Relaxed structures: amorphous Hf0.7Sc0.3O1.13N0.48 on GaN

The learned potential PET-MAD made the insulator by melting and quenching. DFT then relaxed each cell, the stacks only partly.

A periodic stack with two interfaces, and hydrogen caps where the channel is cut (Ga120H18Hf30N143O54Sc13), relaxed in r2SCAN:
378
Lattice="9.5674 5.5237 0 -9.5674 5.5237 0 0 0 44.5713" pbc="T T T"
Ga 0.021 0.064 0.019
Ga -6.332 5.588 0.013
Ga -0.002 5.606 0.011
Ga -1.567 8.381 0.017
Ga 1.623 8.38 0.017
Ga 1.619 2.84 0.052
Ga 4.837 2.835 0.117
Ga 3.212 5.602 0.072
N -3.142 1.889 0.611
N 0.013 1.917 0.613
N -4.739 4.645 0.636
N -1.559 4.657 0.624
N 1.592 4.693 0.649
N -3.137 7.395 0.64
N 0.024 7.433 0.627
N 3.219 1.909 0.665
N -7.947 4.686 0.659
N 4.809 4.682 0.664
N 7.997 4.678 0.655
N 3.187 7.439 0.667
Ga -3.18 1.845 2.559
Ga 3.191 1.845 2.608
Ga -0.006 1.852 2.578
Ga -7.971 4.615 2.599
Ga -4.777 4.605 2.582
Ga -1.592 4.604 2.584
Ga 1.592 4.618 2.602
Ga 4.793 4.621 2.605
Ga 7.971 4.617 2.591
Ga -3.178 7.361 2.597
Ga 0.004 7.374 2.589
Ga 3.189 7.38 2.604
N 0 0 3.237
N -4.784 2.762 3.237
N -1.595 2.762 3.237
N 1.595 2.762 3.237
N 4.784 2.762 3.237
N -6.378 5.524 3.237
N -3.189 5.524 3.237
N 0 5.524 3.237
N 3.189 5.524 3.237
N 6.378 5.524 3.237
N -1.595 8.286 3.237
N 1.595 8.286 3.237
Ga 0 0 5.194
Ga -4.784 2.762 5.194
Ga -1.595 2.762 5.194
Ga 1.595 2.762 5.194
Ga 4.784 2.762 5.194
Ga -6.378 5.524 5.194
Ga -3.189 5.524 5.194
Ga 0 5.524 5.194
Ga 3.189 5.524 5.194
Ga 6.378 5.524 5.194
Ga -1.595 8.286 5.194
Ga 1.595 8.286 5.194
N -3.189 1.841 5.835
N 0 1.841 5.835
N 3.189 1.841 5.835
N -7.973 4.603 5.835
N -4.784 4.603 5.835
N -1.595 4.603 5.835
N 1.595 4.603 5.835
N 4.784 4.603 5.835
N 7.973 4.603 5.835
N -3.189 7.365 5.835
N 0 7.365 5.835
N 3.189 7.365 5.835
Ga -3.189 1.841 7.792
Ga 0 1.841 7.792
Ga 3.189 1.841 7.792
Ga -7.973 4.603 7.792
Ga -4.784 4.603 7.792
Ga -1.595 4.603 7.792
Ga 1.595 4.603 7.792
Ga 4.784 4.603 7.792
Ga 7.973 4.603 7.792
Ga -3.189 7.365 7.792
Ga 0 7.365 7.792
Ga 3.189 7.365 7.792
N 0 0 8.432
N -4.784 2.762 8.432
N -1.595 2.762 8.432
N 1.595 2.762 8.432
N 4.784 2.762 8.432
N -6.378 5.524 8.432
N -3.189 5.524 8.432
N 0 5.524 8.432
N 3.189 5.524 8.432
N 6.378 5.524 8.432
N -1.595 8.286 8.432
N 1.595 8.286 8.432
Ga 0 0 10.389
Ga -4.784 2.762 10.389
Ga -1.595 2.762 10.389
Ga 1.595 2.762 10.389
Ga 4.784 2.762 10.389
Ga -6.378 5.524 10.389
Ga -3.189 5.524 10.389
Ga 0 5.524 10.389
Ga 3.189 5.524 10.389
Ga 6.378 5.524 10.389
Ga -1.595 8.286 10.389
Ga 1.595 8.286 10.389
N -3.189 1.841 11.029
N 0 1.841 11.029
N 3.189 1.841 11.029
N -7.973 4.603 11.029
N -4.784 4.603 11.029
N -1.595 4.603 11.029
N 1.595 4.603 11.029
N 4.784 4.603 11.029
N 7.973 4.603 11.029
N -3.189 7.365 11.029
N 0 7.365 11.029
N 3.189 7.365 11.029
H -3.189 1.841 12.049
H 0 1.841 12.049
H 3.189 1.841 12.049
H -7.973 4.603 12.049
H -1.595 4.603 12.049
H 4.784 4.603 12.049
H -3.189 7.365 12.049
H 0 7.365 12.049
H 3.189 7.365 12.049
H -3.189 1.841 16.009
H 0 1.841 16.009
H 3.189 1.841 16.009
H -7.973 4.603 16.009
H -1.595 4.603 16.009
H 4.784 4.603 16.009
H -3.189 7.365 16.009
H 0 7.365 16.009
H 3.189 7.365 16.009
N -3.189 1.841 17.029
N 0 1.841 17.029
N 3.189 1.841 17.029
N -7.973 4.603 17.029
N -4.784 4.603 17.029
N -1.595 4.603 17.029
N 1.595 4.603 17.029
N 4.784 4.603 17.029
N 7.973 4.603 17.029
N -3.189 7.365 17.029
N 0 7.365 17.029
N 3.189 7.365 17.029
Ga 0 0 17.669
Ga -4.784 2.762 17.669
Ga -1.595 2.762 17.669
Ga 1.595 2.762 17.669
Ga 4.784 2.762 17.669
Ga -6.378 5.524 17.669
Ga -3.189 5.524 17.669
Ga 0 5.524 17.669
Ga 3.189 5.524 17.669
Ga 6.378 5.524 17.669
Ga -1.595 8.286 17.669
Ga 1.595 8.286 17.669
N 0 0 19.626
N -4.784 2.762 19.626
N -1.595 2.762 19.626
N 1.595 2.762 19.626
N 4.784 2.762 19.626
N -6.378 5.524 19.626
N -3.189 5.524 19.626
N 0 5.524 19.626
N 3.189 5.524 19.626
N 6.378 5.524 19.626
N -1.595 8.286 19.626
N 1.595 8.286 19.626
Ga -3.189 1.841 20.266
Ga 0 1.841 20.266
Ga 3.189 1.841 20.266
Ga -7.973 4.603 20.266
Ga -4.784 4.603 20.266
Ga -1.595 4.603 20.266
Ga 1.595 4.603 20.266
Ga 4.784 4.603 20.266
Ga 7.973 4.603 20.266
Ga -3.189 7.365 20.266
Ga 0 7.365 20.266
Ga 3.189 7.365 20.266
N -3.189 1.841 22.223
N 0 1.841 22.223
N 3.189 1.841 22.223
N -7.973 4.603 22.223
N -4.784 4.603 22.223
N -1.595 4.603 22.223
N 1.595 4.603 22.223
N 4.784 4.603 22.223
N 7.973 4.603 22.223
N -3.189 7.365 22.223
N 0 7.365 22.223
N 3.189 7.365 22.223
Ga 0 0 22.863
Ga -4.784 2.762 22.863
Ga -1.595 2.762 22.863
Ga 1.595 2.762 22.863
Ga 4.784 2.762 22.863
Ga -6.378 5.524 22.863
Ga -3.189 5.524 22.863
Ga 0 5.524 22.863
Ga 3.189 5.524 22.863
Ga 6.378 5.524 22.863
Ga -1.595 8.286 22.863
Ga 1.595 8.286 22.863
N 0 0 24.82
N -4.784 2.762 24.82
N -1.595 2.762 24.82
N 1.595 2.762 24.82
N 4.784 2.762 24.82
N -6.378 5.524 24.82
N -3.189 5.524 24.82
N 0 5.524 24.82
N 3.189 5.524 24.82
N 6.378 5.524 24.82
N -1.595 8.286 24.82
N 1.595 8.286 24.82
Ga 6.382 7.359 25.45
Ga -0.003 1.835 25.481
Ga 3.188 1.844 25.477
Ga -4.787 4.599 25.456
Ga -1.6 4.591 25.471
Ga 1.589 4.595 25.479
Ga 4.782 4.594 25.459
Ga -3.195 7.364 25.489
Ga -0.009 7.353 25.466
Ga 3.186 7.352 25.455
Ga -1.597 10.116 25.477
Ga 1.59 10.128 25.451
N -0.017 1.774 27.443
N -1.632 4.531 27.42
N 1.548 4.532 27.447
N 4.752 4.544 27.369
N -4.818 4.557 27.41
N -6.41 7.327 27.425
N -0.026 7.28 27.423
N 3.149 7.29 27.4
N 6.366 7.31 27.362
N -1.601 10.042 27.432
N 1.573 10.084 27.401
N -3.209 7.312 27.452
Ga -6.409 5.49 28.007
Ga -3.217 5.46 28.028
Ga 6.334 5.456 28.046
Ga 1.56 8.223 27.976
Ga 4.77 8.2 27.989
Ga -1.634 2.674 28.097
Ga 1.572 2.693 28.081
Ga -0.045 5.441 28.073
Ga 3.167 5.433 28.051
Ga -1.616 8.206 28.093
Ga -0.024 10.972 28.057
Ga 4.764 2.753 28.151
O 1.487 8.415 29.826
O -0.257 5.183 29.931
O 3.187 5.242 29.88
O -3.273 5.304 29.946
O -6.462 5.413 29.93
N 6.313 5.485 29.883
O -1.382 7.91 29.947
N 4.69 8.148 29.88
N -1.613 2.567 30.009
O 1.456 2.62 30.019
N -4.966 8.114 29.976
O -0.035 10.889 29.972
Sc 4.654 6.187 30.844
Hf 3.163 8.966 30.872
Hf -3.264 3.388 30.979
Hf 7.815 6.084 30.95
Hf -4.888 6.47 31.009
Hf -0.023 3.554 31.103
Sc -1.596 6.208 31.133
Sc 3.239 3.64 31.226
Sc -8.026 6.344 31.229
Hf -0.049 8.762 31.208
O -6.428 7.202 32.07
N -4.955 4.374 32.204
O 1.425 4.499 32.228
O 6.341 7.117 32.186
O 1.495 9.996 32.21
O -3.256 6.761 32.294
N -1.476 9.89 32.334
N -1.827 4.232 32.402
O 4.433 4.885 32.37
N 2.877 7.534 32.354
N -0.094 1.602 32.451
N -0.232 7.172 32.488
Hf 1.573 6.283 33.244
Sc -2.308 8.194 33.627
Hf -3.574 5.085 33.662
Sc 5.669 5.674 33.716
Hf -1.28 2.667 33.824
Hf 2.858 9.188 33.809
Hf -0.383 10.736 33.8
O 7.715 6.371 34.523
O 6.054 3.964 34.625
O -8.144 4.875 34.729
O -3.181 6.698 34.826
O 1.79 7.693 34.882
N -5.263 4.553 35
O 4.621 6.902 34.969
O -0.929 9.007 35.016
O -2.627 3.777 35.056
O 2.378 5.029 35.078
O -0.055 3.257 35.235
N 2.906 1.77 35.763
Sc -4.291 2.937 35.941
Hf 1.794 3.377 36.155
Sc -4.675 6.592 36.172
O -0.46 5.922 36.306
Hf 0.176 7.837 36.356
Hf -7.365 5.529 36.458
Hf 3.358 6.175 36.54
Sc 6.681 4 36.552
Hf -1.494 4.31 36.853
N 5.056 5.299 37.393
O -3.241 5.416 37.402
O 7.73 5.471 37.442
O -4.081 8.05 37.508
O 3.925 8.13 37.456
O 1.248 9.321 37.474
O -5.707 5.365 37.624
O 1.645 6.889 37.63
O 0.79 0.717 37.707
O -2.936 2.791 37.65
O 0.205 3.48 37.726
O 2.584 4.607 37.674
N -1.306 8.348 37.788
O 2.644 2.35 38.488
Hf -0.346 10.19 38.53
Sc -4.365 3.972 38.594
Sc 0.789 5.354 38.662
Hf 6.37 6.252 38.722
Hf -2.545 7.004 38.705
Hf 4.299 3.77 38.817
O -1.243 5.319 38.845
Hf 2.463 8.024 39.221
Hf 0.677 2.139 39.254
Sc -6.064 6.316 39.339
O 4.027 6.874 39.751
N -0.745 0.756 39.869
N 6.093 4.489 39.865
N -6.175 4.234 40.166
O -3.353 4.523 40.241
N -4.595 7.442 40.206
O 0.624 9.186 40.218
N 1.333 6.521 40.345
O 0.238 3.88 40.438
O 6.413 7.319 40.524
O 1.931 1.2 40.636
O 3.179 4.054 40.579
N -1.81 7.077 40.662
Hf -1.615 4.966 41.108
Hf -3.174 8.669 41.413
Hf 0.009 7.662 41.529
Hf -7.918 4.936 41.639
Hf 4.812 6.506 41.627
Hf -1.614 1.146 41.706
Hf 1.737 4.852 41.65
Sc 3.403 2.205 41.845
Hf -4.765 4.468 41.792
O -1.456 2.955 42.595
N 6.443 5.503 42.569
O -0.032 5.752 42.634
O 0.067 0.212 42.707
O -3.05 5.333 42.679
N -6.258 5.654 42.688
N 4.724 8.224 42.678
O 1.396 8.673 42.747
O 1.865 3.139 42.818
O 3.188 5.752 42.781
O -4.587 8.393 42.847
O -1.503 8.511 42.753
Ga -1.577 2.85 44.487
Ga -3.146 5.561 44.543
Ga 6.409 5.562 44.469
Ga -4.762 2.782 44.551

A periodic stack with two interfaces, and hydrogen caps where the channel is cut (Ga120H18Hf30N143O54Sc13), relaxed in r2SCAN:
378
Lattice="9.5674 5.5237 0 -9.5674 5.5237 0 0 0 44.7332" pbc="T T T"
Ga -1.598 2.784 0.043
Ga -3.183 5.516 0.01
Ga -0.002 5.51 0.026
Ga 3.18 5.501 0.032
Ga 6.397 5.504 0.001
Ga 4.765 8.275 0.084
Ga 0.03 11.017 0.081
N -0.006 1.825 0.642
N 3.175 1.835 0.613
N -4.773 4.605 0.635
N 1.583 4.565 0.615
N 4.785 4.585 0.602
N -3.194 7.385 0.595
N -0.004 7.361 0.619
N -1.583 10.092 0.645
N -7.941 4.589 0.669
N -1.595 4.634 0.678
N 3.187 7.329 0.665
N 6.371 7.348 0.666
Ga 0.005 1.843 2.588
Ga 3.183 1.839 2.561
Ga -7.961 4.6 2.595
Ga -4.786 4.61 2.588
Ga -1.596 4.611 2.61
Ga 1.59 4.591 2.578
Ga 4.784 4.599 2.579
Ga -3.189 7.373 2.57
Ga 0 7.369 2.576
Ga 3.185 7.36 2.603
Ga 6.378 7.362 2.603
Ga -1.592 10.119 2.595
N 0 0 3.237
N -4.784 2.762 3.237
N -1.595 2.762 3.237
N 1.595 2.762 3.237
N 4.784 2.762 3.237
N -6.378 5.524 3.237
N -3.189 5.524 3.237
N 0 5.524 3.237
N 3.189 5.524 3.237
N 6.378 5.524 3.237
N -1.595 8.286 3.237
N 1.595 8.286 3.237
Ga 0 0 5.194
Ga -4.784 2.762 5.194
Ga -1.595 2.762 5.194
Ga 1.595 2.762 5.194
Ga 4.784 2.762 5.194
Ga -6.378 5.524 5.194
Ga -3.189 5.524 5.194
Ga 0 5.524 5.194
Ga 3.189 5.524 5.194
Ga 6.378 5.524 5.194
Ga -1.595 8.286 5.194
Ga 1.595 8.286 5.194
N -3.189 1.841 5.834
N 0 1.841 5.834
N 3.189 1.841 5.834
N -7.973 4.603 5.834
N -4.784 4.603 5.834
N -1.595 4.603 5.834
N 1.595 4.603 5.834
N 4.784 4.603 5.834
N 7.973 4.603 5.834
N -3.189 7.365 5.834
N 0 7.365 5.834
N 3.189 7.365 5.834
Ga -3.189 1.841 7.791
Ga 0 1.841 7.791
Ga 3.189 1.841 7.791
Ga -7.973 4.603 7.791
Ga -4.784 4.603 7.791
Ga -1.595 4.603 7.791
Ga 1.595 4.603 7.791
Ga 4.784 4.603 7.791
Ga 7.973 4.603 7.791
Ga -3.189 7.365 7.791
Ga 0 7.365 7.791
Ga 3.189 7.365 7.791
N 0 0 8.432
N -4.784 2.762 8.432
N -1.595 2.762 8.432
N 1.595 2.762 8.432
N 4.784 2.762 8.432
N -6.378 5.524 8.432
N -3.189 5.524 8.432
N 0 5.524 8.432
N 3.189 5.524 8.432
N 6.378 5.524 8.432
N -1.595 8.286 8.432
N 1.595 8.286 8.432
Ga 0 0 10.389
Ga -4.784 2.762 10.389
Ga -1.595 2.762 10.389
Ga 1.595 2.762 10.389
Ga 4.784 2.762 10.389
Ga -6.378 5.524 10.389
Ga -3.189 5.524 10.389
Ga 0 5.524 10.389
Ga 3.189 5.524 10.389
Ga 6.378 5.524 10.389
Ga -1.595 8.286 10.389
Ga 1.595 8.286 10.389
N -3.189 1.841 11.029
N 0 1.841 11.029
N 3.189 1.841 11.029
N -7.973 4.603 11.029
N -4.784 4.603 11.029
N -1.595 4.603 11.029
N 1.595 4.603 11.029
N 4.784 4.603 11.029
N 7.973 4.603 11.029
N -3.189 7.365 11.029
N 0 7.365 11.029
N 3.189 7.365 11.029
H -3.189 1.841 12.049
H 0 1.841 12.049
H 3.189 1.841 12.049
H -7.973 4.603 12.049
H -1.595 4.603 12.049
H 4.784 4.603 12.049
H -3.189 7.365 12.049
H 0 7.365 12.049
H 3.189 7.365 12.049
H -3.189 1.841 16.009
H 0 1.841 16.009
H 3.189 1.841 16.009
H -7.973 4.603 16.009
H -1.595 4.603 16.009
H 4.784 4.603 16.009
H -3.189 7.365 16.009
H 0 7.365 16.009
H 3.189 7.365 16.009
N -3.189 1.841 17.029
N 0 1.841 17.029
N 3.189 1.841 17.029
N -7.973 4.603 17.029
N -4.784 4.603 17.029
N -1.595 4.603 17.029
N 1.595 4.603 17.029
N 4.784 4.603 17.029
N 7.973 4.603 17.029
N -3.189 7.365 17.029
N 0 7.365 17.029
N 3.189 7.365 17.029
Ga 0 0 17.669
Ga -4.784 2.762 17.669
Ga -1.595 2.762 17.669
Ga 1.595 2.762 17.669
Ga 4.784 2.762 17.669
Ga -6.378 5.524 17.669
Ga -3.189 5.524 17.669
Ga 0 5.524 17.669
Ga 3.189 5.524 17.669
Ga 6.378 5.524 17.669
Ga -1.595 8.286 17.669
Ga 1.595 8.286 17.669
N 0 0 19.626
N -4.784 2.762 19.626
N -1.595 2.762 19.626
N 1.595 2.762 19.626
N 4.784 2.762 19.626
N -6.378 5.524 19.626
N -3.189 5.524 19.626
N 0 5.524 19.626
N 3.189 5.524 19.626
N 6.378 5.524 19.626
N -1.595 8.286 19.626
N 1.595 8.286 19.626
Ga -3.189 1.841 20.266
Ga 0 1.841 20.266
Ga 3.189 1.841 20.266
Ga -7.973 4.603 20.266
Ga -4.784 4.603 20.266
Ga -1.595 4.603 20.266
Ga 1.595 4.603 20.266
Ga 4.784 4.603 20.266
Ga 7.973 4.603 20.266
Ga -3.189 7.365 20.266
Ga 0 7.365 20.266
Ga 3.189 7.365 20.266
N -3.189 1.841 22.223
N 0 1.841 22.223
N 3.189 1.841 22.223
N -7.973 4.603 22.223
N -4.784 4.603 22.223
N -1.595 4.603 22.223
N 1.595 4.603 22.223
N 4.784 4.603 22.223
N 7.973 4.603 22.223
N -3.189 7.365 22.223
N 0 7.365 22.223
N 3.189 7.365 22.223
Ga 0 0 22.863
Ga -4.784 2.762 22.863
Ga -1.595 2.762 22.863
Ga 1.595 2.762 22.863
Ga 4.784 2.762 22.863
Ga -6.378 5.524 22.863
Ga -3.189 5.524 22.863
Ga 0 5.524 22.863
Ga 3.189 5.524 22.863
Ga 6.378 5.524 22.863
Ga -1.595 8.286 22.863
Ga 1.595 8.286 22.863
N 0 0 24.82
N -4.784 2.762 24.82
N -1.595 2.762 24.82
N 1.595 2.762 24.82
N 4.784 2.762 24.82
N -6.378 5.524 24.82
N -3.189 5.524 24.82
N 0 5.524 24.82
N 3.189 5.524 24.82
N 6.378 5.524 24.82
N -1.595 8.286 24.82
N 1.595 8.286 24.82
Ga 4.79 4.609 25.441
Ga 3.185 7.375 25.448
Ga 0.001 1.848 25.474
Ga 3.172 1.834 25.468
Ga -7.965 4.607 25.47
Ga -4.782 4.608 25.462
Ga -1.595 4.611 25.476
Ga 1.592 4.603 25.464
Ga -3.183 7.361 25.484
Ga -0.004 7.368 25.492
Ga 6.379 7.362 25.469
Ga -1.593 10.122 25.474
N 3.131 1.828 27.424
N -0.008 1.861 27.439
N -7.954 4.633 27.425
N -4.775 4.62 27.392
N -1.594 4.629 27.427
N 1.599 4.615 27.399
N 4.816 4.622 27.368
N 6.391 7.344 27.422
N 3.169 7.411 27.369
N -3.189 7.374 27.454
N -0.021 7.389 27.472
N -1.563 10.118 27.458
Ga 0.025 0.017 28.029
Ga -4.793 2.777 28.042
Ga -1.617 2.788 28.028
Ga 4.727 2.788 27.955
Ga 3.207 5.563 27.99
Ga 1.581 2.802 28.105
Ga -6.338 5.518 28.093
Ga -3.208 5.509 28.119
Ga 0.021 5.525 28.101
Ga 6.409 5.496 28.068
Ga -1.619 8.3 28.133
Ga 1.605 8.315 28.052
O 4.547 2.637 29.752
N 3.352 5.622 29.824
O 0.131 0.14 29.931
N -4.716 2.723 29.889
O -1.482 2.949 29.905
O 1.368 8.554 29.897
O 1.353 2.979 29.977
O -6.278 5.253 29.969
O 6.513 5.402 29.97
N -3.255 5.458 30.036
N 0.103 5.592 30.018
O -1.794 8.336 30.128
Hf 4.971 6.439 30.766
Hf -3.715 7.4 30.851
Hf -0.085 1.889 31.022
Hf -1.575 4.699 31.018
Hf 1.969 4.849 30.995
Hf -7.879 4.81 31.112
Hf 0.144 7.389 31.055
Hf -4.717 4.188 31.226
Hf 7.625 4.437 31.719
O 7.77 6.435 32.126
O 0.088 9.273 32.082
O -1.467 6.54 32.247
N 5.929 3.44 32.274
O 3.965 5.576 32.318
N 1.305 0.924 32.412
O -3.006 4.194 32.404
O -4.62 6.385 32.439
N 1.403 6.496 32.369
N -0.452 3.376 32.544
O 2.448 3.559 32.506
O -6.453 4.165 32.467
O 5.102 7.754 32.493
Hf -2.525 2.478 33.365
Hf 4.175 3.962 33.453
Sc 3.264 7.092 33.486
Hf 1.156 2.514 33.704
Sc -6.042 5.814 33.824
Sc -0.064 5.796 33.818
Sc -3.003 7.297 33.806
O -1.625 9.496 33.832
Sc 0.436 9.273 34.19
O 3.137 2.239 34.552
O 3.33 5.431 34.743
O 6.49 6.303 34.757
O 5.492 3.419 34.967
N -1.568 6.526 35.022
O 0.694 4.286 35.119
O -7.489 4.715 35.062
N 1.196 7.45 35.131
O 4.27 8.242 35.135
O -4.383 6.2 35.188
O 0.303 1.587 35.34
N -2.29 3.326 35.275
Hf 7.121 4.517 35.65
O -0.425 9.658 36.074
Sc -2.834 5.161 36.177
Hf 2.048 5.194 36.317
Hf 5.888 7.428 36.349
Hf 2.701 8.317 36.379
Hf -5.106 7.77 36.462
Hf -0.555 2.961 36.642
Hf -0.588 7.423 36.645
Hf -8.38 5.7 36.712
O -2.647 8.266 36.864
O 3.472 4.008 37.006
O 6.598 5.659 37.322
N -6.809 6.822 37.437
O 4.072 7.128 37.442
O -1.264 5.578 37.493
O 1.328 6.712 37.633
O 0.958 3.919 37.735
O -0.225 1.173 37.796
N -2.302 2.793 37.824
O -4.335 4.906 37.841
N 2.155 9.667 37.808
O -4.654 7.903 38.417
O -0.747 8.268 38.558
Sc 2.793 3.131 38.791
Hf -6.124 5.449 38.879
Hf -2.756 8.483 38.957
Sc 0.063 5.29 39.129
Hf 7.72 6.561 39.093
Hf -3.181 3.951 39.334
Sc 4.236 6.427 39.402
Sc 1.247 8.441 39.37
O 7.271 4.648 39.95
O 3.895 4.484 39.984
N 5.985 7.509 40.062
O -7.626 4.644 40.347
N 2.813 7.44 40.347
O 1.357 4.182 40.419
N -1.508 4.61 40.365
O -4.817 4.758 40.431
O -6.461 7.218 40.41
O 0.12 6.876 40.514
O -2.95 7.222 40.463
N -0.731 1.297 40.806
Hf -0.273 3.175 41.597
Hf 3.09 3.591 41.735
Hf -1.579 6.35 41.696
Sc -8.003 6.145 41.76
Sc -4.767 6.408 41.777
Hf 1.694 6.518 41.847
Sc 3.305 9.101 41.769
Hf 8.085 4.703 41.908
Hf -3.16 1.909 42.109
N 1.474 2.632 42.689
O -1.514 8.319 42.736
O 4.559 2.708 42.788
N -6.317 5.48 42.766
N 6.6 5.549 42.841
N -1.733 3.023 42.94
O 3.021 5.267 42.859
O -0.021 5.554 42.853
O -3.138 5.817 42.883
N 1.812 8.149 42.858
O 4.791 8.214 42.939
O 0.119 10.801 42.958
Ga 1.568 2.714 44.617
Ga -6.376 5.511 44.651
Ga -4.809 8.269 44.691
Ga -1.579 8.273 44.679
Ga 1.605 8.292 44.692
